Relaxed point defects in Ba2NiWO6 (Fm-3m)

Each is one defect in a periodic cell, named by the atoms that it adds and removes. Nearby atoms may have rearranged, and its site needn't be the most stable one. Unless it was free, the lattice is the bulk crystal's, which may come from another functional.

One O vacancy (Ba16Ni8O47W8), relaxed in r2SCAN:
79
Lattice="-8.0704 0 -8.0704 0 -8.0704 8.0704 -8.0704 8.0704 0" pbc="T T T"
Ba -10.099 2.001 -6.069
Ba -14.138 6.051 -6.051
O -8.057 0 -5.967
O -12.115 4.038 -5.965
O -8.085 -1.933 -4.04
O -10.018 0 -4.036
W -8.079 -0.001 -4.044
O -6.148 0 -4.032
Ni -4.057 0 -4.026
O -8.085 1.933 -4.039
O -12.115 2.105 -4.032
O -14.046 4.036 -4.036
W -12.118 4.036 -4.036
O -10.185 4.035 -4.035
Ni -8.079 4.035 -4.035
O -12.115 5.965 -4.038
O -8.086 -0.001 -2.117
O -12.115 4.032 -2.105
Ba -10.069 -2.047 -2.046
Ba -6.069 -2.012 -2.012
Ba -14.143 2.025 -2.025
Ba -10.067 2.047 -2.047
Ba -6.069 2.012 -2.012
Ba -10.099 6.069 -2.001
O -8.085 -4.039 -1.933
O -12.171 0.002 -1.896
O -4.065 0 -1.937
O -8.085 4.039 -1.933
O -8.056 -5.968 0
O -10.017 -4.038 0
W -8.078 -4.045 0.001
O -6.147 -4.031 0
Ni -4.059 -4.024 0
O -8.086 -2.118 0.001
O -12.164 -1.899 -0.002
O -4.065 -1.937 0
Ni -16.091 0 0
W -11.996 0.002 -0.002
O -10.109 -0.002 0.002
Ni -8.058 -0.003 0.003
O -5.987 0 0
W -4.061 0 0
O -2.174 0 0
O -12.171 1.896 -0.002
O -4.065 1.937 0
O -8.086 2.117 0.001
O -10.018 4.036 0
W -8.079 4.044 0.001
O -6.148 4.032 0
Ni -4.057 4.026 0
O -8.057 5.967 0
O -8.084 -4.04 1.933
O -12.164 0.002 1.899
O -4.065 0 1.937
O -8.085 4.04 1.933
Ba -6.07 -6.05 2.023
Ba -10.07 -2.046 2.046
Ba -6.068 -2.012 2.012
Ba -2.029 -2.001 2.001
Ba -10.069 2.046 2.047
Ba -6.069 2.012 2.012
O -4.045 -4.038 2.105
O -8.086 -0.001 2.118
O -4.044 -5.965 4.033
O -5.976 -4.036 4.036
W -4.048 -4.035 4.035
O -2.115 -4.035 4.035
Ni -0.009 -4.035 4.035
O -4.045 -2.105 4.038
O -8.084 -1.933 4.04
O -10.017 0 4.038
W -8.078 -0.001 4.045
O -6.147 0 4.031
Ni -4.059 0 4.024
O -8.085 1.933 4.039
O -4.044 -4.033 5.965
Ba -6.07 -2.023 6.05
O -8.056 0 5.968
Ba -2.029 -6.069 6.069
